Relaxed structures from a DFT study of these cases:
- the reaction Al* + PMe3(g) → Al(PMe3)* at a top Al atom (originally bonded to 5 F) on α-AlF3(11-20)
- the reaction Al(PMe3)* + 3 F* → Al vacancy + AlF3(PMe3)(g) at a top Al atom (originally bonded to 5 F) on α-AlF3(11-20)
- the reaction Al* + 3 F* → Al vacancy + AlF3(g) at a top Al atom (originally bonded to 5 F) on α-AlF3(11-20)
- the reaction Al* + 3 F* + PMe3(g) → Al vacancy + AlF3(PMe3)(g) at a top Al atom (originally bonded to 5 F) on α-AlF3(11-20)
- the vacancy left by removing a top Al atom (originally bonded to 5 F) and 3 F on α-AlF3(11-20)
- the etch reaction AlF3(s) + PMe3(g) → AlF3(PMe3)(g) of bulk AlF3 (R-3c)
- a top Al atom (originally bonded to 5 F) carrying 1 PMe3 on α-AlF3(11-20)

They can include metastable forms and reference structures, such as a clean host or a free molecule. Learned potentials proposed many of the starting structures, and made any amorphous part.

A slab (Al32C3F96H9P), relaxed in r2SCAN+rVV10 with the first 20 atoms held:
141
Lattice="11.8504 0 0 4.3882 11.694 0 0 0 30" pbc="T T F"
F 0.965 1.328 6.005
F 8.915 1.521 6.021
F 5.028 4.251 6.005
F 12.96 4.435 6.013
F 9.062 7.156 6.022
F 5.164 7.356 6.008
F 13.143 10.1 6.006
F 9.213 10.267 6
F 6.961 2.878 6.901
F 11.018 5.801 6.902
F 15.077 8.724 6.902
F 7.287 11.648 6.902
Al 1.901 1.391 7.354
Al 7.961 1.445 7.357
Al 5.964 4.315 7.354
Al 12.016 4.366 7.356
Al 10.017 7.234 7.358
Al 4.225 7.288 7.354
Al 8.283 10.21 7.353
Al 14.081 10.161 7.354
F 12.883 2.876 7.972
F 5.097 5.802 7.973
F 9.156 8.726 7.972
F 13.21 11.647 7.974
F 6.491 0.761 8.121
F 3.363 2.059 8.145
F 10.555 3.693 8.136
F 7.429 4.996 8.131
F 2.76 6.603 8.119
F 11.484 7.913 8.124
F 15.546 10.848 8.13
F 6.824 9.536 8.153
F 1.325 0.503 8.764
F 8.555 2.332 8.761
F 5.378 3.422 8.757
F 12.602 5.256 8.752
F 9.441 6.351 8.768
F 4.807 8.183 8.753
F 13.492 9.271 8.756
F 8.866 11.103 8.755
F 10.871 1.428 9.247
F 3.064 4.327 9.225
F 7.126 7.269 9.247
F 11.175 10.18 9.225
Al 3.955 2.849 9.67
Al 9.982 2.917 9.673
Al 8.014 5.78 9.666
Al 14.029 5.822 9.657
Al 6.216 8.743 9.687
Al 12.067 8.692 9.657
Al 16.141 11.63 9.669
Al 10.291 11.668 9.655
F 4.936 1.413 10.124
F 8.987 4.344 10.126
F 13.045 7.259 10.115
F 5.249 10.189 10.134
F 7.318 0.603 10.547
F 2.574 2.229 10.627
F 11.376 3.54 10.599
F 6.604 5.162 10.571
F 3.584 6.437 10.556
F 10.662 8.076 10.578
F 7.618 9.38 10.603
F 14.72 11.004 10.555
F 13.413 4.971 11.126
F 12.675 9.542 11.141
F 9.663 10.831 11.149
F 0.538 0.767 11.168
F 9.351 2.073 11.153
F 4.581 3.683 11.157
F 8.633 6.609 11.163
F 5.568 7.898 11.153
F 6.973 2.893 11.577
F 11.013 5.805 11.597
F 15.033 8.702 11.587
F 7.302 11.665 11.672
Al 7.93 1.443 12.023
Al 5.99 4.327 12.045
Al 14.098 10.16 12.023
Al 1.93 1.408 12.107
Al 12.028 4.402 12.088
Al 10.049 7.233 12.062
Al 4.137 7.25 12.085
Al 8.263 10.203 12.078
F 12.885 2.889 12.521
F 5.082 5.784 12.497
F 9.155 8.713 12.498
F 13.21 11.655 12.463
F 6.494 0.872 12.919
F 2.726 6.627 12.947
F 15.531 10.732 12.927
F 10.591 3.802 12.985
F 7.403 4.896 12.987
F 11.473 7.796 12.987
F 6.85 9.629 13.009
F 3.311 1.972 13.114
F 4.756 8.108 13.547
F 1.314 0.619 13.64
F 8.488 2.213 13.576
F 5.445 3.517 13.577
F 12.597 5.217 13.571
F 9.458 6.464 13.611
F 13.536 9.432 13.58
F 8.869 10.958 13.615
F 10.822 1.396 13.714
F 11.198 10.183 13.683
F 7.077 7.234 13.787
F 3.005 4.251 13.952
Al 9.955 2.873 14.324
Al 12.09 8.732 14.339
Al 16.079 11.603 14.344
Al 10.35 11.654 14.326
Al 8.005 5.786 14.383
Al 6.196 8.723 14.375
Al 4.057 2.884 14.451
Al 2.24 5.82 14.571
F 4.947 1.351 14.822
F 8.984 4.311 14.805
F 5.207 10.175 14.824
F 13.13 7.387 14.864
F 3.684 6.339 15.284
F 6.962 0.047 15.634
F 10.834 2.873 15.726
F 11.161 8.737 15.709
F 15.189 11.604 15.73
F 7.093 8.798 15.755
F 7.272 5.799 15.853
F 3.747 3.127 16.053
H 10.749 5.055 16.488
H 11.271 6.756 16.655
P 13.135 5.209 16.792
H 12.716 2.835 17.012
C 11.411 5.738 17.016
C 13.198 3.596 17.621
H 13.977 7.329 17.578
H 2.382 3.319 17.801
H 3.269 6.018 17.882
C 14.067 6.295 17.911
H 11.16 5.703 18.079
H 12.66 3.678 18.567
H 13.682 6.207 18.928

A slab (Al32C3F96H9P), relaxed in r2SCAN+rVV10 with the first 20 atoms held:
141
Lattice="11.8504 0 0 4.3882 11.694 0 0 0 30" pbc="T T F"
F 0.965 1.328 6.005
F 8.915 1.521 6.021
F 5.028 4.251 6.005
F 12.96 4.435 6.013
F 9.062 7.156 6.022
F 5.164 7.356 6.008
F 13.143 10.1 6.006
F 9.213 10.267 6
F 6.961 2.878 6.901
F 11.018 5.801 6.902
F 15.077 8.724 6.902
F 7.287 11.648 6.902
Al 1.901 1.391 7.354
Al 7.961 1.445 7.357
Al 5.964 4.315 7.354
Al 12.016 4.366 7.356
Al 10.017 7.234 7.358
Al 4.225 7.288 7.354
Al 8.283 10.21 7.353
Al 14.081 10.161 7.354
F 12.883 2.876 7.972
F 5.096 5.802 7.973
F 9.156 8.726 7.972
F 13.209 11.647 7.974
F 6.493 0.762 8.127
F 3.369 2.064 8.124
F 7.427 4.992 8.135
F 2.757 6.603 8.114
F 11.483 7.912 8.129
F 6.826 9.537 8.148
F 15.546 10.85 8.121
F 10.561 3.701 8.154
F 4.811 8.186 8.748
F 1.321 0.5 8.759
F 8.561 2.333 8.763
F 5.376 3.423 8.756
F 12.598 5.256 8.756
F 9.437 6.349 8.767
F 13.489 9.272 8.757
F 8.866 11.102 8.756
F 10.87 1.433 9.246
F 3.059 4.328 9.216
F 7.127 7.265 9.242
F 11.17 10.177 9.233
Al 3.948 2.848 9.656
Al 9.986 2.922 9.687
Al 8.01 5.777 9.671
Al 14.027 5.822 9.654
Al 6.224 8.745 9.678
Al 12.066 8.691 9.663
Al 16.131 11.627 9.66
Al 10.29 11.67 9.659
F 4.93 1.414 10.12
F 8.987 4.345 10.135
F 13.049 7.26 10.116
F 5.25 10.19 10.127
F 3.592 6.437 10.539
F 14.711 11.007 10.548
F 7.315 0.599 10.56
F 2.548 2.211 10.572
F 11.368 3.54 10.644
F 6.602 5.151 10.578
F 10.669 8.06 10.587
F 7.625 9.366 10.607
F 4.561 3.686 11.148
F 13.418 4.979 11.133
F 5.582 7.895 11.134
F 12.672 9.546 11.146
F 0.513 0.77 11.156
F 9.348 2.077 11.162
F 8.637 6.609 11.167
F 9.663 10.839 11.155
F 6.951 2.875 11.586
F 15.037 8.713 11.558
F 7.279 11.635 11.629
F 11.025 5.797 11.655
Al 7.932 1.442 12.033
Al 14.1 10.161 12.026
Al 1.921 1.387 12.06
Al 5.967 4.311 12.055
Al 12.058 4.403 12.132
Al 10.045 7.231 12.077
Al 4.151 7.264 12.055
Al 8.266 10.205 12.079
F 12.932 2.889 12.519
F 5.081 5.791 12.492
F 9.17 8.727 12.504
F 13.22 11.659 12.472
F 2.736 6.655 12.918
F 15.535 10.742 12.921
F 6.521 0.859 12.958
F 3.363 1.957 12.964
F 7.391 4.873 12.979
F 11.469 7.799 12.998
F 6.883 9.63 13.042
F 10.653 3.81 13.08
F 4.763 8.162 13.487
F 1.335 0.61 13.603
F 8.498 2.225 13.579
F 5.412 3.484 13.58
F 12.692 5.186 13.621
F 9.428 6.476 13.621
F 13.53 9.42 13.576
F 8.869 11.002 13.612
F 10.866 1.429 13.75
F 11.2 10.183 13.739
F 7.068 7.235 13.781
F 3.171 4.35 13.997
Al 16.095 11.611 14.339
Al 3.956 2.795 14.378
Al 9.938 2.873 14.379
Al 7.968 5.773 14.374
Al 6.18 8.715 14.383
Al 12.088 8.717 14.358
Al 10.347 11.657 14.361
Al 2.337 5.896 14.566
F 4.997 1.411 14.847
F 8.992 4.348 14.816
F 5.238 10.196 14.826
F 13.139 7.372 14.854
F 3.768 6.555 15.22
F 2.97 2.555 15.699
F 11.153 8.646 15.722
F 15.138 11.525 15.679
F 11.25 11.683 15.739
F 7.1 5.685 15.773
F 7.006 8.7 15.809
F 10.609 2.741 15.875
P 13.769 5.264 16.926
H 12.82 3.072 17.227
H 11.577 4.315 17.312
H 4.281 5.499 17.358
H 12.34 7.17 17.391
H 3.753 3.804 17.496
H 14.057 7.589 17.485
C 12.595 4.067 17.604
C 3.497 4.838 17.722
C 13.316 6.829 17.735
H 12.67 4.071 18.693
H 3.394 4.948 18.803
H 13.294 6.692 18.818

A slab (Al32C3F96H9P), relaxed in r2SCAN+rVV10 with the first 20 atoms held:
141
Lattice="11.8504 0 0 4.3882 11.694 0 0 0 30" pbc="T T F"
F 0.965 1.328 6.005
F 8.915 1.521 6.021
F 5.028 4.251 6.005
F 12.96 4.435 6.013
F 9.062 7.156 6.022
F 5.164 7.356 6.008
F 13.143 10.1 6.006
F 9.213 10.267 6
F 6.961 2.878 6.901
F 11.018 5.801 6.902
F 15.077 8.724 6.902
F 7.287 11.648 6.902
Al 1.901 1.391 7.354
Al 7.961 1.445 7.357
Al 5.964 4.315 7.354
Al 12.016 4.366 7.356
Al 10.017 7.234 7.358
Al 4.225 7.288 7.354
Al 8.283 10.21 7.353
Al 14.081 10.161 7.354
F 12.881 2.876 7.975
F 5.094 5.802 7.97
F 9.156 8.726 7.973
F 13.212 11.648 7.974
F 6.494 0.765 8.12
F 3.368 2.072 8.123
F 10.555 3.691 8.142
F 7.424 4.991 8.136
F 11.485 7.915 8.128
F 6.821 9.528 8.143
F 15.544 10.838 8.133
F 2.77 6.626 8.151
F 12.613 5.266 8.738
F 1.313 0.5 8.758
F 8.542 2.332 8.764
F 5.387 3.422 8.758
F 9.427 6.351 8.766
F 4.801 8.178 8.763
F 13.497 9.27 8.758
F 8.877 11.105 8.751
F 10.846 1.409 9.242
F 3.09 4.353 9.212
F 7.103 7.253 9.25
F 11.19 10.189 9.228
Al 3.955 2.858 9.656
Al 9.967 2.906 9.669
Al 8.001 5.772 9.673
Al 14.032 5.828 9.668
Al 6.217 8.738 9.687
Al 12.073 8.698 9.664
Al 16.131 11.618 9.668
Al 10.304 11.68 9.653
F 4.935 1.42 10.117
F 8.983 4.339 10.128
F 13.042 7.261 10.127
F 5.259 10.188 10.134
F 7.325 0.607 10.565
F 2.545 2.237 10.559
F 11.358 3.507 10.608
F 6.602 5.142 10.594
F 10.66 8.078 10.566
F 7.644 9.37 10.564
F 14.737 10.97 10.584
F 3.546 6.429 10.659
F 13.395 4.942 11.082
F 9.686 10.841 11.139
F 0.515 0.775 11.151
F 9.35 2.074 11.159
F 4.568 3.691 11.155
F 8.613 6.62 11.159
F 5.563 7.905 11.173
F 12.691 9.542 11.154
F 6.959 2.874 11.602
F 10.966 5.775 11.567
F 7.306 11.668 11.585
F 15.031 8.679 11.684
Al 1.928 1.405 12.047
Al 10.042 7.234 12.043
Al 8.277 10.221 12.033
Al 7.946 1.445 12.051
Al 5.974 4.296 12.076
Al 12.009 4.384 12.06
Al 14.1 10.155 12.075
Al 4.171 7.255 12.159
F 12.918 2.898 12.502
F 5.119 5.787 12.538
F 9.156 8.729 12.481
F 13.238 11.665 12.49
F 6.844 9.645 12.915
F 6.53 0.864 12.959
F 3.357 1.994 12.954
F 7.405 4.864 12.997
F 11.472 7.792 12.957
F 15.545 10.731 12.969
F 10.656 3.796 13.093
F 2.867 6.664 13.208
F 12.653 5.302 13.405
F 1.359 0.608 13.576
F 8.531 2.236 13.587
F 5.394 3.485 13.601
F 9.462 6.469 13.591
F 4.841 8.116 13.626
F 13.497 9.425 13.62
F 8.843 11.009 13.577
F 11.162 10.173 13.667
F 10.913 1.437 13.825
F 7.128 7.255 13.789
F 3.178 4.372 14.111
Al 12.023 8.718 14.348
Al 10.333 11.637 14.341
Al 3.931 2.774 14.412
Al 9.958 2.88 14.436
Al 8.019 5.777 14.363
Al 6.326 8.796 14.354
Al 16.139 11.619 14.364
Al 13.91 5.763 14.655
F 5.008 1.394 14.837
F 9.021 4.378 14.842
F 5.354 10.23 14.837
F 13.039 7.37 14.901
F 7.41 8.952 15.595
F 2.956 2.444 15.708
F 7.089 5.711 15.738
F 11.05 8.701 15.682
F 15.178 11.403 15.687
F 11.278 11.644 15.69
F 13.068 4.876 15.816
F 10.461 2.651 15.978
H 5.627 7.301 16.18
H 4.362 8.609 16.29
P 3.448 6.389 16.599
H 5.113 4.655 16.733
C 4.735 7.668 16.695
H 3.518 4.099 17.324
C 4.232 4.922 17.322
H 13.646 7.879 17.534
H 5.031 7.841 17.732
C 14.082 6.927 17.834
H 13.287 6.186 17.888
H 4.565 5.129 18.341
H 2.71 7.042 18.808
